Relaxed surfaces of TiCaCu2O4 (P2/c)

Miller indices refer to the conventional cell with roughly a = 6.0 Å, b = 6.6 Å, c = 5.5 Å, beta = 108.3°. A slab's termination, or an adsorbate's site, needn't be the most stable one. Unless it was free, the lattice is the bulk crystal's, which may come from another functional.

A (001) slab (4 Ca, 8 Cu, 16 O and 4 Ti atoms), relaxed in r2SCAN:
32
Lattice="6.0112 0 0 0 6.65 0 0 0 24.1691" pbc="T T F"
O 5.915 0.503 7.649
O 0.077 4.292 7.93
Ca 4.817 2.415 8.075
Cu 1.828 4.471 8.197
Cu 1.604 0.491 8.367
O 3.603 4.438 8.397
Ti 5.046 5.716 8.422
O 3.381 0.63 8.841
O 5.14 5.909 10.266
O 4.995 2.19 10.365
Ti 3.664 0.847 10.721
Ca 3.715 4.126 10.723
Cu 0.732 2.117 10.825
Cu 0.843 6.008 10.897
O 2.503 2.227 11.212
O 2.574 5.982 11.466
O 4.282 0.668 12.703
O 4.353 4.423 12.957
Cu 0.002 0.642 13.272
Cu 0.112 4.533 13.344
Ca 3.141 2.524 13.446
Ti 3.192 5.803 13.448
O 1.861 4.46 13.804
O 1.716 0.741 13.903
O 3.475 6.02 15.328
Ti 1.809 0.934 15.747
O 3.253 2.212 15.772
Cu 5.251 6.158 15.802
Cu 5.028 2.179 15.972
Ca 2.039 4.235 16.094
O 0.767 2.358 16.239
O 0.941 6.147 16.52
